Relaxed structures from a DFT study of interstitial Si at the Lomer edge dislocation in Si (Fd-3m)

They can include metastable forms and reference structures, such as a clean host or a free molecule. Learned potentials proposed many of the starting structures, and made any amorphous part.

The defect in the dipole's cell (Si561, charge -1, net moment 1 μB), relaxed in r2SCAN:
561
Lattice="19.118 -19.3038 -1.9265 19.1181 19.3038 1.9234 0 0 15.3992" pbc="T T T"
Si 19.221 -17.237 0.003
Si 21.232 -15.859 0
Si 17.444 -15.789 0.022
Si 15.891 -11.681 -0.001
Si 19.633 -11.728 0.001
Si 23.467 -11.732 -0.001
Si 12.123 -11.565 -0.004
Si 25.441 -10.369 0
Si 14.044 -10.298 -0.002
Si 17.779 -10.318 -0.001
Si 21.551 -10.339 0
Si 8.27 -6.478 -0.001
Si 12.106 -6.476 -0.001
Si 15.811 -6.314 0
Si 19.507 -6.197 0.001
Si 23.359 -6.179 0.007
Si 27.287 -6.076 0.025
Si 31.247 -6.014 -0.017
Si 10.187 -5.241 -0.001
Si 6.489 -5.027 0
Si 13.886 -5.025 -0.001
Si 17.557 -4.816 -0.001
Si 21.362 -4.807 -0.001
Si 25.23 -4.751 0.002
Si 33.338 -4.731 -0.003
Si 29.216 -4.627 0.017
Si 9.003 -1.246 0
Si 11.383 -1.246 0
Si 5.426 -0.763 0.001
Si 14.964 -0.761 0
Si 1.571 -0.7 0.003
Si 18.828 -0.705 0.001
Si 22.692 -0.664 0.002
Si 26.624 -0.574 -0.017
Si 35.957 -0.648 0.004
Si 32.192 -0.412 0.06
Si 18.86 -18.586 1.923
Si 17.608 -14.451 1.942
Si 21.403 -14.489 1.926
Si 19.551 -13.084 1.933
Si 23.4 -13.132 1.925
Si 15.829 -12.988 1.927
Si 10.189 -9.02 1.923
Si 14.041 -9.014 1.924
Si 17.773 -8.984 1.924
Si 21.541 -8.953 1.927
Si 25.427 -8.949 1.936
Si 29.303 -8.915 1.922
Si 8.259 -7.753 1.924
Si 12.118 -7.751 1.924
Si 15.882 -7.626 1.925
Si 19.614 -7.562 1.925
Si 23.452 -7.574 1.93
Si 27.339 -7.504 1.939
Si 10.191 -3.994 1.924
Si 6.584 -3.725 1.925
Si 13.799 -3.724 1.924
Si 17.377 -3.459 1.924
Si 21.199 -3.435 1.924
Si 25.143 -3.343 1.921
Si 33.48 -3.332 1.92
Si 29.307 -3.092 1.888
Si 8.504 -2.479 1.924
Si 11.879 -2.479 1.925
Si 4.992 -2.098 1.925
Si 15.392 -2.096 1.924
Si 19.184 -2.051 1.924
Si 23.04 -2.02 1.923
Si 35.588 -2.008 1.92
Si 27.041 -1.898 1.916
Si 31.612 -1.863 1.888
Si 7.947 1.899 1.925
Si 12.445 1.899 1.925
Si 3.954 2.029 1.927
Si 16.442 2.026 1.925
Si 20.299 2.058 1.925
Si 24.095 2.096 1.922
Si 27.627 2.44 1.901
Si 31.021 2.464 1.909
Si 10.195 3.117 1.925
Si 6.054 3.349 1.926
Si 14.338 3.348 1.925
Si 18.284 3.441 1.925
Si 22.113 3.46 1.925
Si 25.712 3.703 1.919
Si 32.934 3.727 1.929
Si 29.317 3.964 1.915
Si 8.256 7.49 1.925
Si 12.127 7.493 1.925
Si 16.033 7.577 1.925
Si 19.877 7.563 1.923
Si 23.616 7.611 1.919
Si 27.38 7.734 1.92
Si 10.189 8.936 1.925
Si 14.054 8.945 1.924
Si 17.955 8.959 1.924
Si 21.728 8.977 1.921
Si 25.458 9 1.922
Si 29.309 9.004 1.921
Si 23.681 12.988 1.924
Si 16.11 13.143 1.926
Si 19.978 13.109 1.925
Si 18.121 14.506 1.921
Si 21.934 14.487 1.923
Si 34.6 2.173 1.97
Si 19.207 -17.244 3.848
Si 21.222 -15.864 3.847
Si 17.404 -15.828 3.847
Si 15.892 -11.674 3.849
Si 12.118 -11.564 3.848
Si 14.041 -10.298 3.849
Si 17.78 -10.315 3.85
Si 8.271 -6.478 3.849
Si 12.109 -6.476 3.849
Si 15.819 -6.312 3.849
Si 19.522 -6.193 3.849
Si 23.389 -6.164 3.849
Si 27.346 -6.026 3.843
Si 31.272 -6.02 3.843
Si 10.19 -5.241 3.849
Si 6.49 -5.027 3.849
Si 13.891 -5.025 3.849
Si 17.569 -4.815 3.848
Si 21.385 -4.805 3.848
Si 25.279 -4.737 3.847
Si 33.341 -4.73 3.845
Si 29.313 -4.55 3.831
Si 9.002 -1.246 3.849
Si 11.383 -1.245 3.85
Si 14.97 -0.763 3.849
Si 18.841 -0.707 3.849
Si 22.715 -0.666 3.848
Si 35.915 -0.658 3.848
Si 26.663 -0.548 3.844
Si 31.978 -0.536 3.838
Si 7.55 0.547 3.849
Si 12.837 0.547 3.849
Si 3.612 0.672 3.85
Si 16.777 0.671 3.849
Si 20.651 0.712 3.848
Si 24.527 0.764 3.847
Si 34.118 0.786 3.847
Si 28.129 1.236 3.843
Si 30.514 1.247 3.841
Si 14.214 4.747 3.85
Si 18.107 4.812 3.85
Si 21.924 4.816 3.849
Si 25.611 5.008 3.843
Si 33.019 5.029 3.849
Si 29.312 5.22 3.838
Si 12.154 6.045 3.85
Si 16.106 6.174 3.85
Si 19.974 6.197 3.849
Si 23.684 6.3 3.847
Si 27.393 6.459 3.845
Si 31.227 6.466 3.846
Si 17.954 10.35 3.849
Si 21.725 10.314 3.847
Si 25.456 10.284 3.848
Si 14.05 10.384 3.847
Si 16.039 11.74 3.849
Si 19.882 11.739 3.848
Si 23.615 11.674 3.848
Si 12.122 11.842 3.84
Si 22.124 15.843 3.849
Si 18.304 15.873 3.849
Si 20.321 17.256 3.848
Si 19.641 -11.718 3.85
Si 23.466 -11.734 3.853
Si 25.44 -10.374 3.857
Si 21.556 -10.334 3.851
Si 5.416 -0.765 3.85
Si 1.549 -0.705 3.85
Si 10.195 4.58 3.85
Si 6.176 4.747 3.851
Si 8.234 6.043 3.851
Si 18.859 -18.586 5.773
Si 17.606 -14.454 5.754
Si 21.4 -14.494 5.771
Si 19.549 -13.088 5.763
Si 23.395 -13.14 5.771
Si 15.828 -12.989 5.77
Si 10.19 -9.019 5.774
Si 14.043 -9.013 5.773
Si 17.778 -8.981 5.774
Si 21.551 -8.946 5.774
Si 25.447 -8.927 5.773
Si 29.311 -8.912 5.773
Si 8.26 -7.753 5.774
Si 12.12 -7.751 5.774
Si 15.886 -7.625 5.773
Si 19.621 -7.559 5.773
Si 23.466 -7.563 5.773
Si 27.373 -7.468 5.773
Si 10.191 -3.994 5.774
Si 6.583 -3.725 5.774
Si 13.801 -3.723 5.774
Si 17.382 -3.459 5.773
Si 21.208 -3.434 5.773
Si 25.157 -3.341 5.773
Si 33.467 -3.336 5.774
Si 29.314 -3.104 5.773
Si 8.503 -2.479 5.774
Si 11.88 -2.479 5.774
Si 4.989 -2.099 5.775
Si 15.395 -2.097 5.773
Si 19.19 -2.052 5.773
Si 23.049 -2.019 5.773
Si 35.575 -2.013 5.772
Si 27.054 -1.894 5.773
Si 31.579 -1.881 5.774
Si 7.943 1.898 5.774
Si 12.446 1.899 5.774
Si 3.946 2.025 5.774
Si 16.445 2.026 5.774
Si 20.303 2.056 5.773
Si 24.102 2.095 5.773
Si 34.535 2.113 5.771
Si 27.631 2.464 5.771
Si 31.006 2.471 5.772
Si 10.195 3.116 5.774
Si 6.05 3.347 5.774
Si 14.34 3.348 5.774
Si 18.287 3.44 5.774
Si 22.116 3.459 5.773
Si 25.707 3.71 5.772
Si 32.925 3.724 5.771
Si 29.315 3.985 5.772
Si 8.259 7.491 5.776
Si 12.129 7.494 5.774
Si 16.032 7.579 5.774
Si 19.876 7.564 5.774
Si 23.613 7.613 5.772
Si 27.38 7.732 5.772
Si 10.193 8.939 5.774
Si 14.054 8.948 5.773
Si 17.954 8.96 5.774
Si 21.725 8.979 5.773
Si 25.458 8.999 5.773
Si 29.306 9.006 5.772
Si 23.681 12.988 5.773
Si 16.113 13.143 5.774
Si 19.979 13.107 5.774
Si 18.118 14.501 5.773
Si 21.931 14.485 5.773
Si 19.22 -17.238 7.694
Si 21.231 -15.862 7.696
Si 17.443 -15.79 7.674
Si 15.891 -11.681 7.697
Si 19.632 -11.731 7.693
Si 23.464 -11.736 7.691
Si 12.122 -11.565 7.699
Si 25.439 -10.376 7.688
Si 14.044 -10.299 7.697
Si 17.778 -10.32 7.696
Si 21.55 -10.343 7.692
Si 8.271 -6.477 7.699
Si 12.109 -6.475 7.698
Si 15.819 -6.312 7.698
Si 19.522 -6.193 7.697
Si 23.389 -6.164 7.697
Si 27.346 -6.026 7.702
Si 31.271 -6.019 7.703
Si 10.19 -5.24 7.699
Si 6.489 -5.027 7.699
Si 13.892 -5.025 7.698
Si 17.569 -4.816 7.698
Si 21.385 -4.805 7.698
Si 25.279 -4.737 7.699
Si 33.34 -4.73 7.702
Si 29.313 -4.55 7.715
Si 9.002 -1.246 7.698
Si 11.383 -1.245 7.699
Si 5.416 -0.764 7.699
Si 14.97 -0.763 7.697
Si 1.549 -0.705 7.699
Si 18.841 -0.707 7.698
Si 22.716 -0.666 7.698
Si 35.914 -0.659 7.697
Si 26.663 -0.548 7.701
Si 31.976 -0.537 7.709
Si 7.55 0.547 7.699
Si 12.837 0.547 7.698
Si 3.612 0.672 7.699
Si 16.777 0.672 7.698
Si 20.651 0.712 7.698
Si 24.527 0.764 7.699
Si 34.117 0.787 7.697
Si 28.129 1.236 7.7
Si 30.514 1.248 7.704
Si 10.196 4.579 7.698
Si 6.176 4.746 7.698
Si 14.214 4.747 7.699
Si 18.106 4.812 7.698
Si 21.923 4.815 7.697
Si 25.61 5.008 7.7
Si 33.019 5.028 7.694
Si 29.311 5.22 7.706
Si 8.236 6.042 7.698
Si 12.155 6.045 7.699
Si 16.106 6.175 7.699
Si 19.974 6.196 7.698
Si 23.683 6.3 7.698
Si 27.393 6.458 7.699
Si 31.227 6.465 7.697
Si 21.725 10.314 7.699
Si 25.457 10.285 7.698
Si 14.054 10.382 7.699
Si 17.954 10.351 7.699
Si 16.039 11.742 7.7
Si 19.882 11.739 7.699
Si 23.615 11.675 7.698
Si 12.129 11.838 7.7
Si 22.12 15.843 7.698
Si 18.296 15.872 7.699
Si 20.314 17.254 7.698
Si 18.885 -18.582 9.622
Si 17.603 -14.461 9.618
Si 21.404 -14.49 9.621
Si 19.547 -13.09 9.62
Si 23.4 -13.132 9.62
Si 15.828 -12.993 9.623
Si 10.19 -9.02 9.623
Si 14.042 -9.015 9.622
Si 17.773 -8.986 9.621
Si 21.539 -8.957 9.617
Si 25.426 -8.951 9.608
Si 29.302 -8.915 9.623
Si 8.26 -7.753 9.623
Si 12.119 -7.752 9.622
Si 15.883 -7.626 9.622
Si 19.614 -7.564 9.62
Si 23.45 -7.576 9.614
Si 27.338 -7.505 9.606
Si 10.191 -3.994 9.623
Si 6.584 -3.725 9.623
Si 13.799 -3.723 9.623
Si 17.377 -3.458 9.622
Si 21.2 -3.434 9.622
Si 25.144 -3.343 9.623
Si 33.476 -3.331 9.628
Si 8.504 -2.479 9.623
Si 11.879 -2.479 9.623
Si 4.992 -2.097 9.625
Si 15.392 -2.096 9.623
Si 19.184 -2.051 9.622
Si 23.04 -2.019 9.622
Si 35.585 -2.008 9.625
Si 27.043 -1.898 9.629
Si 7.947 1.899 9.623
Si 12.445 1.899 9.623
Si 3.954 2.028 9.622
Si 16.442 2.027 9.622
Si 20.298 2.058 9.621
Si 24.095 2.097 9.623
Si 34.599 2.173 9.574
Si 27.625 2.441 9.641
Si 31.022 2.463 9.637
Si 10.196 3.117 9.623
Si 6.054 3.348 9.622
Si 14.339 3.348 9.623
Si 18.284 3.441 9.622
Si 22.113 3.46 9.621
Si 25.711 3.704 9.623
Si 32.934 3.727 9.614
Si 29.317 3.963 9.628
Si 8.258 7.49 9.622
Si 12.128 7.494 9.624
Si 16.033 7.578 9.624
Si 19.877 7.562 9.623
Si 23.616 7.61 9.625
Si 27.38 7.734 9.624
Si 10.192 8.939 9.624
Si 14.054 8.947 9.626
Si 17.955 8.959 9.624
Si 21.728 8.976 9.624
Si 25.458 9 9.623
Si 29.309 9.003 9.622
Si 23.681 12.989 9.622
Si 16.112 13.144 9.625
Si 19.978 13.108 9.624
Si 18.117 14.502 9.625
Si 21.931 14.486 9.623
Si 29.306 -3.091 9.659
Si 31.607 -1.863 9.661
Si 19.223 -17.236 11.548
Si 21.233 -15.858 11.547
Si 17.431 -15.806 11.548
Si 15.892 -11.681 11.548
Si 19.634 -11.729 11.547
Si 23.467 -11.732 11.546
Si 12.124 -11.567 11.547
Si 25.441 -10.37 11.545
Si 14.044 -10.299 11.548
Si 17.78 -10.319 11.547
Si 21.551 -10.339 11.546
Si 8.27 -6.478 11.548
Si 12.106 -6.477 11.547
Si 15.812 -6.314 11.546
Si 19.507 -6.198 11.544
Si 23.359 -6.18 11.537
Si 27.287 -6.077 11.519
Si 10.188 -5.241 11.548
Si 6.49 -5.026 11.548
Si 13.886 -5.026 11.547
Si 17.557 -4.816 11.547
Si 21.362 -4.808 11.546
Si 25.231 -4.752 11.542
Si 33.336 -4.73 11.55
Si 29.214 -4.627 11.53
Si 9.003 -1.246 11.548
Si 11.383 -1.245 11.548
Si 5.426 -0.763 11.548
Si 14.964 -0.761 11.546
Si 1.571 -0.7 11.546
Si 18.829 -0.705 11.546
Si 22.693 -0.663 11.544
Si 35.954 -0.648 11.541
Si 32.189 -0.414 11.489
Si 7.555 0.549 11.548
Si 12.834 0.548 11.548
Si 3.625 0.675 11.548
Si 16.77 0.673 11.547
Si 20.64 0.714 11.545
Si 24.514 0.761 11.544
Si 34.232 0.88 11.488
Si 10.195 4.579 11.548
Si 6.176 4.747 11.547
Si 14.215 4.747 11.549
Si 18.107 4.811 11.548
Si 21.926 4.813 11.548
Si 33.021 5.018 11.546
Si 29.316 5.219 11.547
Si 8.234 6.043 11.547
Si 12.155 6.045 11.549
Si 16.107 6.174 11.549
Si 19.975 6.195 11.548
Si 27.396 6.456 11.548
Si 31.232 6.461 11.546
Si 17.954 10.349 11.549
Si 21.724 10.315 11.548
Si 25.456 10.285 11.547
Si 19.881 11.74 11.548
Si 23.614 11.675 11.547
Si 22.124 15.844 11.548
Si 18.302 15.874 11.549
Si 20.32 17.256 11.548
Si 31.246 -6.014 11.564
Si 26.626 -0.574 11.56
Si 28.15 1.172 11.552
Si 30.53 1.197 11.558
Si 25.618 5 11.553
Si 23.69 6.294 11.551
Si 14.049 10.384 11.552
Si 16.039 11.74 11.55
Si 12.121 11.842 11.559
Si 18.886 -18.581 13.474
Si 17.603 -14.461 13.477
Si 21.404 -14.49 13.473
Si 19.547 -13.09 13.474
Si 23.4 -13.132 13.473
Si 15.828 -12.993 13.473
Si 10.19 -9.019 13.472
Si 14.043 -9.014 13.472
Si 17.775 -8.984 13.473
Si 21.542 -8.952 13.472
Si 25.433 -8.938 13.472
Si 29.299 -8.918 13.472
Si 8.259 -7.753 13.473
Si 12.119 -7.751 13.473
Si 15.884 -7.625 13.473
Si 19.615 -7.561 13.472
Si 23.453 -7.568 13.472
Si 27.35 -7.488 13.472
Si 10.189 -3.996 13.473
Si 6.591 -3.726 13.474
Si 13.788 -3.726 13.473
Si 17.344 -3.462 13.472
Si 21.119 -3.445 13.472
Si 24.935 -3.379 13.472
Si 33.613 -3.355 13.473
Si 28.804 -3.311 13.473
Si 8.506 -2.478 13.473
Si 11.873 -2.48 13.474
Si 5.005 -2.096 13.474
Si 15.373 -2.096 13.473
Si 19.138 -2.052 13.473
Si 22.925 -2.026 13.472
Si 26.785 -1.992 13.472
Si 35.656 -2.008 13.472
Si 32.077 -1.624 13.475
Si 29.807 -1.247 13.478
Si 7.947 1.9 13.474
Si 12.445 1.899 13.473
Si 3.955 2.029 13.474
Si 16.443 2.026 13.473
Si 20.302 2.057 13.473
Si 24.1 2.092 13.472
Si 34.585 2.148 13.471
Si 27.656 2.425 13.47
Si 31.013 2.455 13.472
Si 10.196 3.117 13.474
Si 6.055 3.349 13.473
Si 14.339 3.348 13.474
Si 18.286 3.44 13.473
Si 22.117 3.457 13.473
Si 25.73 3.683 13.471
Si 32.931 3.714 13.471
Si 29.323 3.969 13.471
Si 8.256 7.49 13.473
Si 12.127 7.493 13.474
Si 16.033 7.577 13.474
Si 19.877 7.562 13.473
Si 23.615 7.612 13.472
Si 27.381 7.734 13.471
Si 10.189 8.936 13.474
Si 14.054 8.945 13.474
Si 17.954 8.959 13.474
Si 21.726 8.978 13.473
Si 25.459 9 13.472
Si 29.31 9.003 13.471
Si 23.681 12.989 13.472
Si 16.109 13.144 13.473
Si 19.978 13.109 13.473
Si 18.12 14.506 13.476
Si 21.933 14.487 13.473
Si 7.555 0.549 15.399
Si 12.834 0.548 15.399
Si 3.626 0.676 15.401
Si 16.77 0.673 15.399
Si 20.64 0.714 15.4
Si 24.513 0.76 15.4
Si 28.15 1.171 15.389
Si 30.532 1.199 15.387
Si 10.195 4.579 15.399
Si 6.176 4.747 15.399
Si 14.214 4.747 15.399
Si 18.107 4.811 15.398
Si 21.926 4.813 15.397
Si 25.618 5 15.39
Si 33.021 5.018 15.395
Si 29.316 5.218 15.395
Si 8.234 6.043 15.399
Si 12.154 6.045 15.399
Si 16.107 6.173 15.399
Si 19.975 6.195 15.398
Si 23.69 6.294 15.394
Si 27.396 6.456 15.395
Si 31.232 6.461 15.395
Si 21.724 10.316 15.397
Si 25.456 10.286 15.396
Si 14.052 10.381 15.399
Si 17.953 10.351 15.399
Si 16.036 11.741 15.399
Si 19.88 11.741 15.398
Si 23.614 11.676 15.397
Si 12.12 11.828 15.399
Si 22.146 15.843 15.398
Si 18.357 15.879 15.398
Si 20.355 17.261 15.398
Si 34.235 0.88 15.455
